Relaxed point defects in W2NCl9 (P21/c)

Each is one defect in a periodic cell, named by the atoms that it adds and removes. Nearby atoms may have rearranged, and its site needn't be the most stable one. Unless it was free, the lattice is the bulk crystal's, which may come from another functional.

One interstitial Se atom (Cl72N8SeW16), loosely relaxed in r2SCAN+rVV10:
97
Lattice="-8.3727 0 8.3905 8.4784 0 8.3786 0 16.7468 0" pbc="T T T"
Cl 0.206 11.482 0.969
Cl 0.197 15.486 1.097
W 0.351 1.558 1.229
N 0.369 3.287 1.187
W 0.364 5.27 1.219
Cl 0.35 7.543 1.35
Cl 0.95 1.188 3.4
Cl 0.992 5.079 3.414
Cl 1.697 13.511 3.561
Cl 1.7 9.616 3.688
Cl -1.452 3.498 4.743
Cl -1.637 7.224 4.685
Se -2.484 1.385 4.964
Cl -0.898 11.698 4.986
Cl -0.849 15.322 4.97
Cl 4.501 13.516 5.138
Cl -3.947 13.559 5.148
Cl 4.555 9.61 5.195
Cl -3.879 9.682 5.242
W 4.583 3.14 5.437
N 4.617 5.106 5.398
W 4.63 6.838 5.424
W -3.947 3.177 5.453
N -3.779 5.16 5.467
W -3.767 6.876 5.494
Cl 4.544 0.863 5.572
Cl -4.661 0.742 5.667
Cl 2.38 3.295 6.042
Cl 2.435 7.133 6.02
Cl -5.957 7.227 6.098
Cl 1.925 11.573 6.572
Cl 1.936 15.436 6.601
Cl -6.658 15.291 6.674
Cl -0.261 9.174 7.018
W -0.279 11.437 7.174
W -0.259 15.14 7.181
Cl -0.176 1.213 7.327
N -0.266 13.415 7.262
Cl -0.198 5.246 7.429
Cl -3.237 3.306 7.622
Cl 5.216 3.343 7.628
Cl 5.3 7.207 7.564
Cl -3.076 7.254 7.631
Cl 5.853 11.404 7.773
Cl -2.483 11.512 7.787
Cl -2.44 15.516 7.806
Cl 5.83 15.542 7.924
Cl -5.869 1.198 8.928
Cl 2.615 1.258 8.906
Cl -5.808 5.2 8.997
Cl 2.595 5.224 9.017
Cl -5.103 13.408 9.128
Cl 3.283 13.391 9.124
Cl -5.204 9.531 9.167
Cl 3.204 9.49 9.217
Cl 0.313 11.45 9.386
Cl 0.378 15.492 9.454
W 0.456 1.552 9.627
N 0.432 3.282 9.587
W 0.39 5.257 9.638
Cl 0.352 7.53 9.789
Cl 6.599 1.324 10.121
Cl -1.755 1.243 10.157
Cl -1.821 5.086 10.208
Cl 6.637 5.154 10.182
Cl -2.336 9.566 10.719
Cl 6.065 9.627 10.743
Cl 6.123 13.392 10.718
Cl -2.27 13.462 10.721
Cl -4.464 15.861 11.226
Cl 4.01 15.86 11.154
W -4.529 9.883 11.306
N -4.497 11.615 11.334
W -4.477 13.581 11.322
W 3.918 13.572 11.316
W 3.87 9.884 11.357
N 3.862 11.623 11.362
Cl -4.463 7.107 11.537
Cl -4.409 3.17 11.623
Cl 3.966 3.414 11.625
Cl 3.966 7.135 11.59
Cl 1.077 1.204 11.782
Cl 0.984 5.062 11.836
Cl 1.719 13.597 11.959
Cl 1.729 9.594 12.122
Cl -1.602 7.125 13.047
Cl -1.59 3.17 13.187
Cl -0.922 11.689 13.336
Cl -0.988 15.533 13.429
Cl 2.346 3.427 14.453
Cl 1.882 11.705 14.937
Cl -0.209 9.194 15.359
W -0.317 11.465 15.535
N -0.44 13.427 15.629
W -0.403 15.158 15.595
Cl -0.2 1.211 15.716
Cl -0.134 5.233 15.783

One interstitial Se atom (Cl72N8SeW16, charge +2), loosely relaxed in r2SCAN+rVV10:
97
Lattice="-8.3727 0 8.3905 8.4784 0 8.3786 0 16.7468 0" pbc="T T T"
Cl 0.206 11.553 0.96
Cl 0.177 15.492 1.045
N 0.176 3.273 1.235
W 0.19 1.54 1.265
W 0.247 5.239 1.285
Cl 0.285 7.509 1.416
Cl -2.407 9.608 2.418
Cl -2.381 13.5 2.415
Cl 0.919 1.203 3.397
Cl 0.857 4.998 3.481
Cl 1.67 13.582 3.533
Cl 1.666 9.598 3.666
Cl -1.644 7.184 4.727
Cl -0.896 11.682 4.947
Cl -1.736 2.991 4.979
Cl 4.502 13.493 5.08
Cl -0.939 15.652 5.093
Cl 4.531 9.638 5.151
Cl -3.963 13.503 5.223
Cl -3.887 9.587 5.276
W 4.631 3.171 5.402
W -3.945 3.359 5.391
N 4.662 5.132 5.357
N -3.79 5.176 5.437
W 4.648 6.866 5.381
Cl 4.572 0.894 5.547
W -3.778 6.982 5.487
Cl -4.058 0.853 5.812
Cl 2.431 3.344 6.028
Cl 2.444 7.119 5.986
Cl -5.959 7.132 6.11
Cl 1.923 11.626 6.535
Cl 2.105 15.346 6.509
Cl -0.255 9.19 7.011
W -0.268 11.438 7.123
W -0.044 15.181 7.107
N -0.201 13.478 7.157
Cl 0.181 1.239 7.308
Cl -0.121 5.185 7.438
Cl 5.304 7.249 7.522
Cl 5.271 3.376 7.589
Cl -3.102 7.289 7.612
Cl -2.451 11.625 7.742
Cl -3.353 3.384 7.77
Cl 5.871 11.506 7.765
Se -2.912 0.954 7.935
Cl -2.419 15.395 7.936
Cl 5.808 15.435 7.882
Cl -6.049 1.267 8.891
Cl 2.934 1.231 8.992
Cl 2.707 5.277 9.007
Cl -5.918 5.128 9.073
Cl -5.256 9.514 9.132
Cl -5.139 13.429 9.081
Cl 3.219 9.563 9.184
Cl 3.295 13.455 9.205
Cl 0.315 11.518 9.328
Cl 0.462 15.496 9.396
W 0.78 1.55 9.556
N 0.688 3.265 9.573
W 0.512 5.284 9.636
Cl 0.411 7.532 9.763
Cl -1.665 1.297 9.993
Cl -1.671 4.993 10.228
Cl 6.484 1.203 10.264
Cl 6.506 5.177 10.256
Cl -2.374 9.606 10.66
Cl -2.29 13.416 10.686
Cl -4.436 15.873 11.167
W -4.572 9.889 11.271
W 3.867 9.914 11.316
N -4.564 11.623 11.285
W -4.503 13.584 11.276
N 3.872 11.635 11.39
W 3.904 13.622 11.402
Cl 3.923 15.899 11.38
Cl -4.464 7.11 11.499
Cl 3.99 3.116 11.623
Cl -4.384 3.186 11.589
Cl 3.983 7.106 11.611
Cl 1.007 1.111 11.761
Cl 1.097 5.081 11.836
Cl 1.703 13.554 12.012
Cl 1.756 9.559 12.129
Cl -1.588 7.181 13
Cl -1.543 3.181 13.139
Cl -0.912 11.66 13.325
Cl -1.053 15.543 13.38
Cl 2.369 3.359 14.449
Cl 1.906 11.659 14.926
Cl 1.789 15.528 14.954
Cl -0.231 9.209 15.409
W -0.299 11.487 15.522
W -0.406 15.187 15.533
N -0.356 13.458 15.553
Cl -0.4 1.241 15.764
Cl -0.219 5.236 15.837

One interstitial Se atom (Cl72N8SeW16, charge +4), loosely relaxed in r2SCAN+rVV10:
97
Lattice="-8.3727 0 8.3905 8.4784 0 8.3786 0 16.7468 0" pbc="T T T"
Cl 0.347 15.647 0.937
Cl 0.241 11.582 0.962
W -0.12 1.482 1.309
N 0.035 3.192 1.323
W 0.241 5.243 1.308
Cl 0.29 7.474 1.394
Cl 1.31 1.083 2.99
Cl 0.878 4.986 3.481
Cl 1.686 13.559 3.56
Cl 1.635 9.466 3.706
Cl -1.694 7.199 4.695
Cl -1.683 3.314 4.865
Cl -0.917 11.663 4.924
Cl 4.515 13.262 5.144
Cl -3.965 13.517 5.14
Cl -0.995 15.574 5.052
Cl 4.513 9.594 5.178
Cl -3.863 9.657 5.181
W -3.889 3.543 5.333
N -3.886 5.311 5.412
W 4.587 3.173 5.494
N 4.673 5.113 5.501
W 4.654 6.854 5.486
W -3.833 7.171 5.461
Cl 4.489 0.893 5.625
Cl -3.734 0.862 5.69
Cl 2.374 3.349 6.079
Cl 2.454 7.096 6.078
Cl -6.006 7.296 6.101
Cl -5.961 3.225 6.177
Cl 1.881 11.648 6.501
Cl 2.002 15.384 6.506
Cl -6.523 11.622 6.579
Cl -0.225 9.148 6.986
W -0.294 11.391 7.096
W -0.127 15.159 7.095
N -0.27 13.461 7.162
Cl -0.261 1.269 7.302
Cl -0.178 5.315 7.5
Cl 5.312 7.274 7.618
Cl -3.132 7.436 7.568
Cl 5.227 3.309 7.701
Cl -3.143 3.465 7.719
Cl -2.48 11.539 7.714
Cl 5.933 11.541 7.771
Cl 5.978 15.579 7.849
Se -2.984 0.979 7.919
Cl -2.568 15.375 7.915
Cl -4.91 0.78 8.795
Cl 2.627 1.259 8.842
Cl -5.944 4.998 9.1
Cl 2.615 5.203 9.068
Cl 3.231 9.627 9.064
Cl -5.123 13.459 9.145
Cl 3.331 13.578 9.117
Cl -5.317 9.365 9.169
Cl 0.296 11.488 9.293
Cl 0.309 15.522 9.388
W 0.544 1.578 9.599
N 0.477 3.285 9.594
W 0.433 5.348 9.701
Cl 0.434 7.579 9.866
Cl -1.846 1.282 10.162
Cl -1.75 5.113 10.29
Cl 6.509 5.18 10.268
Cl 6.322 1.197 10.449
Cl -2.421 9.509 10.666
Cl 6.094 9.562 10.717
Cl -2.287 13.237 10.699
Cl 6.12 13.704 10.739
W 3.9 9.983 11.168
N 3.971 11.704 11.234
W -4.61 9.77 11.298
N -4.615 11.505 11.291
W -4.478 13.45 11.347
W 3.915 13.684 11.32
Cl -4.257 15.735 11.422
Cl 3.793 15.977 11.368
Cl 3.937 3.221 11.614
Cl -4.462 7.009 11.595
Cl 3.92 7.172 11.585
Cl -4.386 3.258 11.674
Cl 0.952 1.191 11.769
Cl 1.021 5.035 11.885
Cl 1.721 13.498 11.921
Cl 1.811 9.729 12.044
Cl -1.589 7.162 13.097
Cl -1.58 3.118 13.236
Cl -0.856 11.613 13.342
Cl -1.006 15.496 13.284
Cl 1.885 15.53 14.843
W -0.309 15.172 15.402
Cl -0.217 9.187 15.452
W -0.248 11.445 15.532
N -0.283 13.464 15.509
Cl -0.04 1.386 15.791
Cl -0.206 5.119 15.871

One interstitial Se atom (Cl72N8SeW16, charge +1, atomic moments summing to 1 μB), loosely relaxed in r2SCAN+rVV10:
97
Lattice="-8.3727 0 8.3905 8.4784 0 8.3786 0 16.7468 0" pbc="T T T"
Cl 0.203 11.547 0.96
Cl 0.169 15.478 1.055
N 0.177 3.277 1.242
W 0.184 1.545 1.282
W 0.242 5.247 1.287
Cl 0.276 7.52 1.414
Cl -2.372 13.48 2.409
Cl 0.914 1.215 3.414
Cl 0.853 5.009 3.483
Cl 1.68 13.578 3.531
Cl 1.677 9.596 3.662
Cl -1.654 7.229 4.709
Cl -0.884 11.666 4.94
Cl -1.729 3.023 4.989
Cl 4.541 9.638 5.143
Cl 4.501 13.492 5.086
Cl -0.923 15.614 5.071
Cl -3.957 13.496 5.225
Cl -3.889 9.654 5.266
W 4.631 3.173 5.406
W -3.946 3.394 5.381
N 4.664 5.134 5.358
N -3.817 5.21 5.419
W 4.652 6.869 5.379
Cl 4.576 0.895 5.547
W -3.785 7.004 5.494
Cl -4.022 0.799 5.814
Cl 2.43 3.341 6.027
Cl 2.45 7.127 5.979
Cl -5.969 7.21 6.111
Cl 1.943 11.583 6.529
Cl 2.091 15.374 6.515
Cl -0.26 9.181 7.018
W -0.256 11.427 7.119
N -0.178 13.452 7.147
W -0.068 15.161 7.11
Cl 0.135 1.222 7.317
Cl -0.118 5.19 7.439
Cl 5.306 7.255 7.518
Cl 5.264 3.376 7.594
Cl -3.079 7.277 7.651
Cl -2.44 11.613 7.74
Cl -3.341 3.347 7.795
Cl 5.864 11.507 7.762
Se -2.986 0.974 7.911
Cl -2.39 15.336 7.915
Cl 5.805 15.436 7.886
Cl -6.067 1.236 8.91
Cl 2.903 1.207 8.974
Cl 2.711 5.281 9.009
Cl -5.925 5.15 9.075
Cl -5.253 9.516 9.13
Cl -5.126 13.438 9.08
Cl 3.218 9.557 9.186
Cl 3.295 13.455 9.197
Cl 0.328 11.51 9.326
Cl 0.472 15.475 9.396
W 0.749 1.544 9.568
N 0.678 3.261 9.57
W 0.517 5.272 9.637
Cl 0.414 7.527 9.769
Cl -1.644 1.29 10.029
Cl -1.673 5 10.225
Cl 6.487 1.195 10.267
Cl 6.509 5.189 10.254
Cl -2.369 9.608 10.655
Cl -2.281 13.413 10.694
Cl 6.072 9.643 10.766
Cl -4.425 15.87 11.171
W -4.565 9.888 11.259
W 3.868 9.9 11.329
N -4.555 11.623 11.278
W -4.492 13.582 11.277
N 3.874 11.634 11.388
W 3.906 13.595 11.4
Cl 3.932 15.879 11.374
Cl -4.456 7.113 11.495
Cl 3.978 3.107 11.589
Cl -4.382 3.189 11.593
Cl 3.958 7.185 11.574
Cl 1.052 1.117 11.768
Cl 1.101 5.071 11.833
Cl 1.7 13.545 12.013
Cl 1.732 9.612 12.11
Cl -1.584 7.18 13
Cl -1.544 3.183 13.149
Cl -0.917 11.665 13.324
Cl -1.053 15.55 13.39
Cl 2.377 3.316 14.473
Cl 1.899 11.661 14.93
Cl 1.785 15.519 14.965
Cl -0.243 9.214 15.406
W -0.304 11.491 15.523
W -0.408 15.189 15.544
N -0.364 13.457 15.559
Cl -0.4 1.233 15.772
Cl -0.216 5.233 15.837

One interstitial Se atom (Cl72N8SeW16, charge +3, atomic moments summing to 0.8 μB), loosely relaxed in r2SCAN+rVV10:
97
Lattice="-8.3727 0 8.3905 8.4784 0 8.3786 0 16.7468 0" pbc="T T T"
Cl 0.209 11.545 0.955
Cl 0.269 15.516 1.037
W 0.247 1.525 1.28
N 0.235 3.256 1.27
W 0.282 5.236 1.288
Cl 0.294 7.501 1.392
Cl -2.408 9.606 2.43
Cl -2.383 13.534 2.407
Cl 1.004 1.146 3.392
Cl 0.897 5.031 3.483
Cl 1.681 13.575 3.521
Cl 1.684 9.608 3.644
Cl -1.653 7.163 4.731
Cl -1.683 3.064 4.914
Cl -0.892 11.678 4.937
Cl 4.549 9.637 5.146
Cl 4.511 13.525 5.076
Cl -1.013 15.611 5.088
Cl -3.973 13.525 5.207
W -3.887 3.403 5.341
Cl -3.889 9.569 5.273
W 4.606 3.167 5.42
N 4.635 5.123 5.377
N -3.801 5.185 5.412
W 4.639 6.86 5.392
Cl 4.566 0.885 5.547
W -3.792 7.028 5.481
Cl -3.843 0.758 5.841
Cl 2.397 3.309 6.04
Cl 2.439 7.14 5.987
Cl -5.998 3.221 6.113
Cl -5.968 7.124 6.116
Cl 1.924 11.643 6.518
Cl 2.04 15.416 6.476
Cl -0.232 9.174 7.001
W -0.26 11.416 7.109
N -0.21 13.473 7.149
W -0.08 15.174 7.092
Cl -0.148 1.25 7.325
Cl -0.148 5.222 7.456
Cl 5.298 7.24 7.532
Cl 5.252 3.358 7.607
Cl -3.116 7.315 7.6
Cl -2.443 11.602 7.729
Cl -3.211 3.31 7.754
Cl 5.88 11.541 7.761
Cl 5.875 15.483 7.91
Se -3.025 0.878 8.006
Cl -2.503 15.347 7.957
Cl 2.726 1.245 8.875
Cl -5.936 1.332 8.894
Cl 2.657 5.201 9.02
Cl -5.883 5.119 9.069
Cl -5.229 9.518 9.124
Cl -5.127 13.418 9.074
Cl 3.223 9.59 9.164
Cl 3.296 13.49 9.189
Cl 0.319 11.518 9.312
Cl 0.389 15.506 9.381
W 0.629 1.554 9.6
N 0.547 3.263 9.594
W 0.472 5.312 9.658
Cl 0.433 7.549 9.794
Cl -1.777 1.253 10.137
Cl -1.716 5.067 10.246
Cl 6.552 1.201 10.279
Cl 6.542 5.14 10.255
Cl -2.353 9.597 10.656
Cl -2.276 13.426 10.68
Cl -4.434 15.874 11.139
W -4.549 9.886 11.268
W 3.864 9.938 11.289
N -4.535 11.623 11.281
W -4.493 13.574 11.273
N 3.877 11.657 11.371
W 3.901 13.65 11.385
Cl 3.911 15.939 11.362
Cl -4.458 7.11 11.505
Cl 4.009 3.044 11.609
Cl -4.409 3.192 11.607
Cl 3.976 7.101 11.613
Cl 0.982 1.144 11.777
Cl 1.071 5.043 11.846
Cl 1.704 13.574 11.998
Cl 1.77 9.576 12.132
Cl -1.593 7.157 13.019
Cl -1.567 3.184 13.152
Cl -0.907 11.686 13.327
Cl -1.025 15.557 13.387
Cl 1.913 11.654 14.925
Cl 1.841 15.542 14.932
Cl -0.246 9.22 15.394
W -0.292 11.493 15.519
W -0.357 15.201 15.532
N -0.322 13.475 15.557
Cl -0.311 1.27 15.777
Cl -0.189 5.182 15.843
